Relaxed structures from a DFT study of atomic Cl adsorbed on fluorinated anatase TiO2(101), with 5.2 terminal F and 5.2 bridging F per nm²

They can include metastable forms and reference structures, such as a clean host or a free molecule. Learned potentials proposed many of the starting structures, and made any amorphous part.

A slab (ClF24O84Ti48, net moment 1 μB), relaxed in r2SCAN+rVV10 with the first 42 atoms held:
157
Lattice="11.3252 0 0 0 10.2475 0 0 0 32" pbc="T T F"
F 3.767 3.546 5.002
F 7.538 3.544 5.002
F 11.314 3.545 5
F 1.879 8.669 5.002
F 5.65 8.667 5.001
F 9.429 8.669 5.001
F 3.764 1.224 6.089
F 7.542 1.224 6.09
F 11.317 1.224 6.089
F 1.877 6.347 6.089
F 5.652 6.347 6.089
F 9.429 6.348 6.089
Ti 3.766 3.128 6.697
Ti 7.542 3.128 6.697
Ti 11.317 3.127 6.695
Ti 1.878 8.25 6.697
Ti 5.652 8.25 6.696
Ti 9.428 8.251 6.696
O 1.878 3.411 6.979
O 5.653 3.412 6.982
O 9.428 3.411 6.98
O 3.765 8.535 6.982
O 7.541 8.535 6.98
O 11.316 8.536 6.98
O 3.765 4.921 7.495
O 7.541 4.921 7.494
O 11.316 4.92 7.494
O 1.878 10.044 7.495
O 5.653 10.044 7.493
O 9.428 10.045 7.494
Ti 3.766 0.142 7.724
Ti 7.541 0.141 7.724
Ti 11.317 0.142 7.724
Ti 1.879 5.265 7.725
Ti 5.654 5.265 7.725
Ti 9.43 5.266 7.725
O 3.767 1.957 8.402
O 7.542 1.957 8.403
O 11.316 1.958 8.403
O 1.879 7.081 8.402
O 5.655 7.081 8.403
O 9.43 7.081 8.403
O 1.878 4.925 9.567
O 5.653 4.925 9.567
O 9.429 4.925 9.567
O 3.766 10.049 9.568
O 7.54 10.048 9.568
O 11.316 10.049 9.567
Ti 3.766 1.676 10.265
Ti 7.541 1.676 10.264
Ti 11.316 1.676 10.264
Ti 1.879 6.8 10.265
Ti 5.654 6.8 10.265
Ti 9.429 6.8 10.265
O 1.879 2.019 10.468
O 5.654 2.019 10.468
O 9.429 2.019 10.469
O 3.766 7.144 10.468
O 7.542 7.143 10.468
O 11.316 7.143 10.468
O 3.766 3.509 11.024
O 7.541 3.509 11.024
O 11.316 3.509 11.024
O 1.879 8.633 11.025
O 5.654 8.632 11.026
O 9.429 8.633 11.026
Ti 1.879 3.854 11.222
Ti 5.654 3.854 11.221
Ti 9.429 3.854 11.221
Ti 3.766 8.979 11.222
Ti 7.541 8.979 11.222
Ti 11.316 8.979 11.222
O 3.766 0.589 11.907
O 7.541 0.589 11.907
O 11.317 0.588 11.907
O 1.879 5.713 11.906
O 5.654 5.713 11.906
O 9.429 5.713 11.907
O 1.879 3.556 13.094
O 5.654 3.555 13.094
O 9.428 3.556 13.094
O 3.766 8.679 13.095
O 7.541 8.679 13.096
O 11.317 8.678 13.096
Ti 3.766 0.286 13.775
Ti 7.541 0.286 13.775
Ti 11.317 0.285 13.775
Ti 1.879 5.41 13.774
Ti 5.654 5.411 13.774
Ti 9.428 5.41 13.774
O 1.879 0.632 13.978
O 5.654 0.634 13.977
O 9.429 0.633 13.977
O 3.766 5.759 13.976
O 7.542 5.759 13.976
O 11.316 5.759 13.976
O 3.766 2.122 14.538
O 7.542 2.122 14.538
O 11.316 2.122 14.531
O 1.879 7.245 14.54
O 5.654 7.245 14.539
O 9.429 7.245 14.54
Ti 1.878 2.458 14.749
Ti 5.654 2.46 14.748
Ti 9.43 2.458 14.748
Ti 11.316 7.583 14.749
Ti 3.766 7.584 14.75
Ti 7.541 7.584 14.75
O 1.878 4.346 15.428
O 5.654 4.347 15.427
O 9.431 4.346 15.429
O 3.766 9.471 15.431
O 7.542 9.471 15.431
O 11.316 9.47 15.433
O 1.871 2.189 16.606
O 5.653 2.192 16.609
O 9.437 2.189 16.606
O 3.766 7.316 16.61
O 7.542 7.315 16.61
O 11.316 7.312 16.613
Ti 1.881 4.032 17.259
Ti 5.654 4.035 17.259
Ti 9.427 4.031 17.259
Ti 3.766 9.159 17.263
Ti 7.542 9.16 17.263
Ti 11.316 9.158 17.265
O 3.768 4.372 17.503
O 7.54 4.372 17.502
O 11.316 4.358 17.523
O 1.878 9.491 17.515
O 5.654 9.491 17.514
O 9.43 9.49 17.516
O 3.766 0.756 18.032
O 7.542 0.755 18.032
O 11.317 0.756 18.038
O 1.876 5.877 18.029
O 5.654 5.88 18.036
O 9.431 5.877 18.03
Ti 1.879 1.036 18.335
Ti 5.654 1.036 18.328
Ti 9.43 1.037 18.336
Ti 3.766 6.159 18.327
Ti 7.541 6.159 18.326
Ti 11.316 6.156 18.322
F 1.918 2.937 18.901
F 5.654 2.942 18.906
F 9.386 2.938 18.901
F 3.767 8.062 18.909
F 7.542 8.062 18.909
F 11.317 8.058 18.911
F 1.877 0.605 20.026
F 5.654 0.615 20.021
F 9.432 0.607 20.027
F 3.758 5.731 20.019
F 7.549 5.732 20.018
F 11.316 5.731 20.026
Cl 11.308 3.274 21.5

A slab (ClF24O84Ti48, net moment 1 μB), relaxed in r2SCAN+rVV10 with the first 42 atoms held:
157
Lattice="11.3252 0 0 0 10.2475 0 0 0 32" pbc="T T F"
F 3.767 3.546 5.002
F 7.538 3.544 5.002
F 11.314 3.545 5
F 1.879 8.669 5.002
F 5.65 8.667 5.001
F 9.429 8.669 5.001
F 3.764 1.224 6.089
F 7.542 1.224 6.09
F 11.317 1.224 6.089
F 1.877 6.347 6.089
F 5.652 6.347 6.089
F 9.429 6.348 6.089
Ti 3.766 3.128 6.697
Ti 7.542 3.128 6.697
Ti 11.317 3.127 6.695
Ti 1.878 8.25 6.697
Ti 5.652 8.25 6.696
Ti 9.428 8.251 6.696
O 1.878 3.411 6.979
O 5.653 3.412 6.982
O 9.428 3.411 6.98
O 3.765 8.535 6.982
O 7.541 8.535 6.98
O 11.316 8.536 6.98
O 3.765 4.921 7.495
O 7.541 4.921 7.494
O 11.316 4.92 7.494
O 1.878 10.044 7.495
O 5.653 10.044 7.493
O 9.428 10.045 7.494
Ti 3.766 0.142 7.724
Ti 7.541 0.141 7.724
Ti 11.317 0.142 7.724
Ti 1.879 5.265 7.725
Ti 5.654 5.265 7.725
Ti 9.43 5.266 7.725
O 3.767 1.957 8.402
O 7.542 1.957 8.403
O 11.316 1.958 8.403
O 1.879 7.081 8.402
O 5.655 7.081 8.403
O 9.43 7.081 8.403
O 1.878 4.924 9.568
O 5.653 4.925 9.568
O 9.429 4.925 9.568
O 3.766 10.049 9.567
O 7.54 10.049 9.567
O 11.316 10.049 9.567
Ti 3.766 1.676 10.264
Ti 7.541 1.676 10.264
Ti 11.316 1.676 10.264
Ti 1.879 6.8 10.265
Ti 5.654 6.8 10.265
Ti 9.429 6.8 10.265
O 1.879 2.02 10.467
O 5.654 2.02 10.468
O 9.429 2.019 10.469
O 3.766 7.143 10.468
O 7.542 7.142 10.468
O 11.317 7.143 10.469
O 3.766 3.509 11.025
O 7.541 3.509 11.025
O 11.316 3.509 11.026
O 1.879 8.632 11.024
O 5.654 8.632 11.024
O 9.429 8.633 11.024
Ti 1.879 3.854 11.222
Ti 5.654 3.855 11.222
Ti 9.429 3.855 11.222
Ti 3.766 8.979 11.221
Ti 7.541 8.979 11.221
Ti 11.316 8.979 11.221
O 3.766 0.589 11.906
O 7.541 0.589 11.906
O 11.317 0.589 11.906
O 1.879 5.712 11.907
O 5.654 5.712 11.907
O 9.429 5.712 11.907
O 1.879 3.554 13.096
O 5.654 3.555 13.095
O 9.429 3.555 13.095
O 3.767 8.68 13.094
O 7.541 8.679 13.094
O 11.316 8.68 13.094
Ti 3.766 0.286 13.774
Ti 7.541 0.287 13.774
Ti 11.316 0.286 13.774
Ti 1.879 5.409 13.775
Ti 5.654 5.41 13.775
Ti 9.429 5.41 13.775
O 1.879 0.635 13.976
O 5.654 0.635 13.976
O 9.429 0.635 13.976
O 3.766 5.756 13.977
O 7.541 5.758 13.977
O 11.316 5.756 13.977
O 3.766 2.122 14.539
O 7.541 2.122 14.538
O 11.317 2.122 14.539
O 1.879 7.246 14.531
O 5.653 7.246 14.537
O 9.429 7.245 14.537
Ti 1.879 2.46 14.749
Ti 5.654 2.459 14.75
Ti 9.429 2.459 14.749
Ti 3.765 7.582 14.748
Ti 7.541 7.583 14.748
Ti 11.317 7.582 14.748
O 1.879 4.346 15.432
O 5.654 4.347 15.431
O 9.429 4.347 15.431
O 3.764 9.47 15.429
O 7.542 9.47 15.427
O 11.319 9.47 15.429
O 1.879 2.188 16.612
O 5.654 2.191 16.61
O 9.429 2.191 16.61
O -0.001 7.312 16.606
O 3.758 7.312 16.606
O 7.541 7.315 16.609
Ti 1.879 4.035 17.265
Ti 5.653 4.035 17.262
Ti 9.43 4.035 17.262
Ti 3.768 9.155 17.259
Ti 7.541 9.158 17.259
Ti 11.314 9.154 17.259
O 3.766 4.366 17.516
O 7.541 4.366 17.514
O 11.317 4.366 17.515
O 1.879 9.48 17.525
O 5.655 9.495 17.503
O 9.428 9.495 17.503
O 3.764 0.753 18.03
O 7.541 0.755 18.036
O 11.319 0.753 18.029
O 1.879 5.88 18.037
O 5.653 5.878 18.032
O 9.429 5.879 18.032
Ti 1.878 1.032 18.32
Ti 5.654 1.035 18.327
Ti 9.429 1.035 18.326
Ti 3.766 6.159 18.335
Ti 7.541 6.159 18.328
Ti 11.316 6.159 18.335
F 1.878 2.934 18.91
F 5.654 2.938 18.908
F 9.429 2.938 18.908
F 3.81 8.06 18.9
F 7.542 8.064 18.906
F 11.274 8.059 18.901
F 1.877 0.61 20.025
F 5.647 0.608 20.018
F 9.437 0.608 20.018
F 3.764 5.729 20.026
F 7.542 5.738 20.021
F 11.319 5.728 20.026
Cl 1.876 8.416 21.482

A slab (ClF24O84Ti48, net moment 1 μB), relaxed in r2SCAN+rVV10 with the first 42 atoms held:
157
Lattice="11.3252 0 0 0 10.2475 0 0 0 32" pbc="T T F"
F 3.767 3.546 5.002
F 7.538 3.544 5.002
F 11.314 3.545 5
F 1.879 8.669 5.002
F 5.65 8.667 5.001
F 9.429 8.669 5.001
F 3.764 1.224 6.089
F 7.542 1.224 6.09
F 11.317 1.224 6.089
F 1.877 6.347 6.089
F 5.652 6.347 6.089
F 9.429 6.348 6.089
Ti 3.766 3.128 6.697
Ti 7.542 3.128 6.697
Ti 11.317 3.127 6.695
Ti 1.878 8.25 6.697
Ti 5.652 8.25 6.696
Ti 9.428 8.251 6.696
O 1.878 3.411 6.979
O 5.653 3.412 6.982
O 9.428 3.411 6.98
O 3.765 8.535 6.982
O 7.541 8.535 6.98
O 11.316 8.536 6.98
O 3.765 4.921 7.495
O 7.541 4.921 7.494
O 11.316 4.92 7.494
O 1.878 10.044 7.495
O 5.653 10.044 7.493
O 9.428 10.045 7.494
Ti 3.766 0.142 7.724
Ti 7.541 0.141 7.724
Ti 11.317 0.142 7.724
Ti 1.879 5.265 7.725
Ti 5.654 5.265 7.725
Ti 9.43 5.266 7.725
O 3.767 1.957 8.402
O 7.542 1.957 8.403
O 11.316 1.958 8.403
O 1.879 7.081 8.402
O 5.655 7.081 8.403
O 9.43 7.081 8.403
O 1.878 4.925 9.567
O 5.653 4.925 9.568
O 9.429 4.925 9.567
O 3.767 10.049 9.568
O 7.54 10.048 9.568
O 11.316 10.049 9.567
Ti 3.766 1.676 10.265
Ti 7.541 1.676 10.264
Ti 11.316 1.676 10.264
Ti 1.879 6.8 10.265
Ti 5.654 6.8 10.265
Ti 9.429 6.8 10.265
O 1.879 2.019 10.468
O 5.654 2.019 10.469
O 9.429 2.019 10.469
O 3.766 7.144 10.467
O 7.542 7.143 10.468
O 11.316 7.144 10.468
O 3.766 3.509 11.024
O 7.541 3.509 11.024
O 11.316 3.509 11.024
O 1.879 8.633 11.025
O 5.654 8.632 11.026
O 9.429 8.633 11.026
Ti 1.879 3.854 11.221
Ti 5.654 3.854 11.222
Ti 9.429 3.854 11.222
Ti 3.766 8.979 11.222
Ti 7.541 8.979 11.222
Ti 11.316 8.979 11.222
O 3.766 0.589 11.907
O 7.541 0.587 11.907
O 11.317 0.589 11.907
O 1.879 5.713 11.906
O 5.654 5.713 11.907
O 9.429 5.713 11.907
O 1.879 3.555 13.094
O 5.653 3.556 13.094
O 9.429 3.556 13.094
O 3.766 8.679 13.095
O 7.541 8.678 13.096
O 11.316 8.679 13.095
Ti 3.766 0.286 13.775
Ti 7.541 0.285 13.775
Ti 11.316 0.286 13.775
Ti 1.879 5.411 13.774
Ti 5.654 5.41 13.774
Ti 9.429 5.41 13.774
O 1.878 0.634 13.977
O 5.654 0.632 13.977
O 9.428 0.633 13.977
O 3.766 5.759 13.977
O 7.541 5.759 13.976
O 11.316 5.759 13.976
O 3.766 2.122 14.538
O 7.541 2.122 14.531
O 11.316 2.122 14.538
O 1.878 7.245 14.539
O 5.654 7.245 14.54
O 9.428 7.245 14.54
Ti 1.878 2.459 14.747
Ti 5.654 2.458 14.748
Ti 9.428 2.458 14.748
Ti 3.766 7.583 14.749
Ti 7.541 7.584 14.749
Ti 11.316 7.583 14.75
O 1.878 4.347 15.427
O 5.655 4.346 15.429
O 9.426 4.346 15.429
O 3.766 9.471 15.431
O 7.541 9.469 15.433
O 11.315 9.471 15.431
O 1.878 2.192 16.609
O 5.661 2.188 16.606
O 9.42 2.189 16.607
O 3.766 7.316 16.61
O 7.541 7.312 16.613
O 11.315 7.315 16.61
Ti 1.878 4.035 17.259
Ti 5.651 4.032 17.259
Ti 9.431 4.031 17.259
Ti 3.766 9.159 17.262
Ti 7.54 9.158 17.265
Ti 11.314 9.159 17.262
O 3.764 4.372 17.503
O 7.54 4.357 17.524
O 11.317 4.372 17.503
O 1.878 9.491 17.513
O 5.654 9.49 17.516
O 9.427 9.49 17.516
O 3.766 0.755 18.032
O 7.54 0.757 18.038
O 11.315 0.755 18.032
O 1.878 5.88 18.036
O 5.655 5.877 18.029
O 9.425 5.877 18.03
Ti 1.877 1.036 18.327
Ti 5.653 1.036 18.335
Ti 9.428 1.036 18.335
Ti 3.766 6.159 18.326
Ti 7.541 6.156 18.32
Ti 11.316 6.159 18.326
F 1.877 2.941 18.906
F 5.611 2.937 18.901
F 9.47 2.937 18.901
F 3.765 8.062 18.909
F 7.54 8.058 18.91
F 11.315 8.062 18.909
F 1.878 0.614 20.02
F 5.655 0.605 20.026
F 9.426 0.606 20.026
F 3.773 5.732 20.018
F 7.54 5.731 20.025
F 11.308 5.732 20.018
Cl 7.542 3.282 21.487

A slab (ClF24O84Ti48, net moment 1 μB), relaxed in r2SCAN+rVV10 with the first 42 atoms held:
157
Lattice="11.3252 0 0 0 10.2475 0 0 0 32" pbc="T T F"
F 3.767 3.546 5.002
F 7.538 3.544 5.002
F 11.314 3.545 5
F 1.879 8.669 5.002
F 5.65 8.667 5.001
F 9.429 8.669 5.001
F 3.764 1.224 6.089
F 7.542 1.224 6.09
F 11.317 1.224 6.089
F 1.877 6.347 6.089
F 5.652 6.347 6.089
F 9.429 6.348 6.089
Ti 3.766 3.128 6.697
Ti 7.542 3.128 6.697
Ti 11.317 3.127 6.695
Ti 1.878 8.25 6.697
Ti 5.652 8.25 6.696
Ti 9.428 8.251 6.696
O 1.878 3.411 6.979
O 5.653 3.412 6.982
O 9.428 3.411 6.98
O 3.765 8.535 6.982
O 7.541 8.535 6.98
O 11.316 8.536 6.98
O 3.765 4.921 7.495
O 7.541 4.921 7.494
O 11.316 4.92 7.494
O 1.878 10.044 7.495
O 5.653 10.044 7.493
O 9.428 10.045 7.494
Ti 3.766 0.142 7.724
Ti 7.541 0.141 7.724
Ti 11.317 0.142 7.724
Ti 1.879 5.265 7.725
Ti 5.654 5.265 7.725
Ti 9.43 5.266 7.725
O 3.767 1.957 8.402
O 7.542 1.957 8.403
O 11.316 1.958 8.403
O 1.879 7.081 8.402
O 5.655 7.081 8.403
O 9.43 7.081 8.403
O 1.878 4.925 9.567
O 5.654 4.925 9.568
O 9.429 4.925 9.567
O 3.766 10.049 9.567
O 7.54 10.049 9.567
O 11.316 10.049 9.567
Ti 3.767 1.676 10.265
Ti 7.541 1.676 10.264
Ti 11.316 1.676 10.264
Ti 1.879 6.8 10.265
Ti 5.654 6.8 10.265
Ti 9.429 6.8 10.265
O 1.879 2.019 10.468
O 5.654 2.019 10.469
O 9.429 2.019 10.469
O 3.766 7.143 10.467
O 7.541 7.143 10.468
O 11.316 7.143 10.468
O 3.767 3.509 11.025
O 7.541 3.509 11.024
O 11.317 3.509 11.024
O 1.879 8.633 11.025
O 5.653 8.632 11.025
O 9.429 8.633 11.025
Ti 1.879 3.855 11.221
Ti 5.654 3.855 11.223
Ti 9.429 3.854 11.221
Ti 3.766 8.979 11.222
Ti 7.541 8.979 11.222
Ti 11.316 8.979 11.221
O 3.767 0.588 11.907
O 7.541 0.589 11.907
O 11.317 0.589 11.907
O 1.879 5.712 11.907
O 5.652 5.713 11.907
O 9.429 5.712 11.906
O 1.879 3.555 13.094
O 5.655 3.556 13.095
O 9.43 3.555 13.094
O 3.766 8.678 13.095
O 7.54 8.679 13.094
O 11.316 8.679 13.095
Ti 3.767 0.285 13.775
Ti 7.542 0.286 13.774
Ti 11.317 0.287 13.775
Ti 1.878 5.41 13.775
Ti 5.653 5.41 13.775
Ti 9.428 5.411 13.774
O 1.879 0.634 13.976
O 5.654 0.633 13.978
O 9.43 0.635 13.976
O 3.765 5.759 13.977
O 7.54 5.758 13.975
O 11.316 5.758 13.977
O 3.767 2.122 14.532
O 7.541 2.121 14.538
O 11.318 2.122 14.539
O 1.878 7.245 14.539
O 5.653 7.246 14.539
O 9.428 7.245 14.537
Ti 1.881 2.459 14.746
Ti 9.429 2.46 14.747
Ti 7.54 7.583 14.749
Ti 11.316 7.583 14.748
Ti 5.654 2.458 14.751
Ti 3.766 7.583 14.751
O 1.88 4.345 15.428
O 5.651 4.347 15.432
O 9.423 4.347 15.427
O 3.764 9.471 15.432
O 7.544 9.469 15.428
O 11.318 9.471 15.43
O 1.891 2.187 16.608
O 5.648 2.189 16.608
O 9.431 2.193 16.608
O 3.766 7.314 16.612
O 7.54 7.314 16.608
O 11.315 7.315 16.609
Ti 1.877 4.039 17.262
Ti 5.652 4.028 17.262
Ti 9.427 4.036 17.259
Ti 3.769 9.156 17.264
Ti 7.541 9.159 17.26
Ti 11.315 9.157 17.261
O 3.765 4.356 17.526
O 7.539 4.367 17.51
O 11.312 4.375 17.498
O 1.88 9.493 17.516
O 5.654 9.489 17.508
O 9.43 9.488 17.513
O 3.769 0.754 18.045
O 7.543 0.756 18.02
O 11.316 0.754 18.029
O 1.879 5.878 18.03
O 5.651 5.877 18.031
O 9.426 5.881 18.034
Ti 1.876 1.04 18.314
Ti 5.654 1.031 18.339
Ti 9.426 1.036 18.324
Ti 3.767 6.155 18.334
Ti 7.538 6.159 18.327
Ti 11.312 6.159 18.326
F 1.823 2.945 18.894
F 5.679 2.929 18.911
F 9.43 2.941 18.905
F 3.766 8.061 18.91
F 7.538 8.063 18.906
F 11.319 8.062 18.908
F 1.882 0.645 20.026
F 5.694 0.569 20.018
F 9.425 0.615 20.017
F 3.77 5.74 20.028
F 7.535 5.735 20.02
F 11.316 5.73 20.017
Cl 3.453 2.542 21.529

A slab (ClF24O84Ti48, net moment 1 μB), relaxed in r2SCAN+rVV10 with the first 42 atoms held:
157
Lattice="11.3252 0 0 0 10.2475 0 0 0 32" pbc="T T F"
F 3.767 3.546 5.002
F 7.538 3.544 5.002
F 11.314 3.545 5
F 1.879 8.669 5.002
F 5.65 8.667 5.001
F 9.429 8.669 5.001
F 3.764 1.224 6.089
F 7.542 1.224 6.09
F 11.317 1.224 6.089
F 1.877 6.347 6.089
F 5.652 6.347 6.089
F 9.429 6.348 6.089
Ti 3.766 3.128 6.697
Ti 7.542 3.128 6.697
Ti 11.317 3.127 6.695
Ti 1.878 8.25 6.697
Ti 5.652 8.25 6.696
Ti 9.428 8.251 6.696
O 1.878 3.411 6.979
O 5.653 3.412 6.982
O 9.428 3.411 6.98
O 3.765 8.535 6.982
O 7.541 8.535 6.98
O 11.316 8.536 6.98
O 3.765 4.921 7.495
O 7.541 4.921 7.494
O 11.316 4.92 7.494
O 1.878 10.044 7.495
O 5.653 10.044 7.493
O 9.428 10.045 7.494
Ti 3.766 0.142 7.724
Ti 7.541 0.141 7.724
Ti 11.317 0.142 7.724
Ti 1.879 5.265 7.725
Ti 5.654 5.265 7.725
Ti 9.43 5.266 7.725
O 3.767 1.957 8.402
O 7.542 1.957 8.403
O 11.316 1.958 8.403
O 1.879 7.081 8.402
O 5.655 7.081 8.403
O 9.43 7.081 8.403
O 1.878 4.925 9.568
O 5.653 4.925 9.568
O 9.429 4.925 9.567
O 3.766 10.049 9.567
O 7.54 10.048 9.567
O 11.316 10.049 9.567
Ti 3.766 1.676 10.265
Ti 7.541 1.676 10.264
Ti 11.316 1.676 10.264
Ti 1.878 6.8 10.265
Ti 5.654 6.8 10.265
Ti 9.429 6.8 10.265
O 1.879 2.019 10.468
O 5.654 2.019 10.468
O 9.429 2.019 10.469
O 3.766 7.143 10.468
O 7.541 7.143 10.468
O 11.316 7.143 10.469
O 3.766 3.509 11.025
O 7.541 3.509 11.025
O 11.317 3.509 11.025
O 1.878 8.632 11.025
O 5.653 8.632 11.024
O 9.429 8.633 11.025
Ti 1.879 3.854 11.223
Ti 5.654 3.855 11.222
Ti 9.429 3.854 11.222
Ti 3.766 8.979 11.22
Ti 7.541 8.979 11.221
Ti 11.316 8.979 11.222
O 3.767 0.589 11.907
O 7.542 0.589 11.906
O 11.318 0.589 11.907
O 1.878 5.712 11.907
O 5.653 5.713 11.907
O 9.429 5.712 11.907
O 1.879 3.555 13.096
O 5.654 3.555 13.095
O 9.43 3.555 13.094
O 3.766 8.679 13.094
O 7.54 8.678 13.094
O 11.315 8.68 13.095
Ti 3.767 0.287 13.774
Ti 7.542 0.287 13.774
Ti 11.317 0.286 13.775
Ti 1.878 5.409 13.775
Ti 5.654 5.41 13.775
Ti 9.429 5.41 13.775
O 1.879 0.635 13.977
O 5.654 0.634 13.977
O 9.43 0.635 13.976
O 3.766 5.758 13.976
O 7.541 5.759 13.976
O 11.316 5.756 13.978
O 3.767 2.121 14.539
O 7.542 2.121 14.538
O 11.317 2.122 14.539
O 1.878 7.246 14.532
O 5.652 7.245 14.54
O 9.429 7.245 14.538
Ti 5.654 2.459 14.749
Ti 9.43 2.459 14.748
Ti 3.764 7.583 14.746
Ti 7.541 7.584 14.747
Ti 1.879 2.459 14.752
Ti 11.317 7.582 14.75
O 1.881 4.347 15.432
O 5.652 4.347 15.431
O 9.426 4.346 15.429
O 3.765 9.469 15.428
O 7.547 9.471 15.427
O 11.32 9.47 15.432
O 1.879 2.19 16.612
O 5.655 2.192 16.61
O 9.43 2.19 16.609
O 3.754 7.311 16.608
O 7.539 7.316 16.608
O 11.322 7.313 16.608
Ti 1.876 4.032 17.264
Ti 5.654 4.034 17.262
Ti 9.428 4.034 17.26
Ti 3.768 9.162 17.261
Ti 7.544 9.16 17.259
Ti 11.318 9.152 17.262
O 3.765 4.369 17.516
O 7.54 4.365 17.513
O 11.316 4.365 17.509
O 1.88 9.48 17.527
O 5.658 9.499 17.498
O 9.431 9.491 17.509
O 3.766 0.754 18.032
O 7.544 0.757 18.034
O 11.32 0.753 18.03
O 1.876 5.878 18.043
O 5.654 5.878 18.031
O 9.427 5.88 18.022
Ti 1.879 1.031 18.333
Ti 5.657 1.035 18.326
Ti 9.432 1.035 18.326
Ti 3.767 6.164 18.317
Ti 7.542 6.16 18.325
Ti 11.315 6.155 18.338
F 1.878 2.937 18.91
F 5.651 2.938 18.909
F 9.431 2.939 18.907
F 3.823 8.067 18.895
F 7.54 8.065 18.905
F 11.289 8.054 18.91
F 1.874 0.617 20.029
F 5.654 0.607 20.017
F 9.437 0.61 20.02
F 7.544 5.74 20.018
F 11.284 5.697 20.019
F 3.759 5.765 20.026
Cl 2.164 7.716 21.539
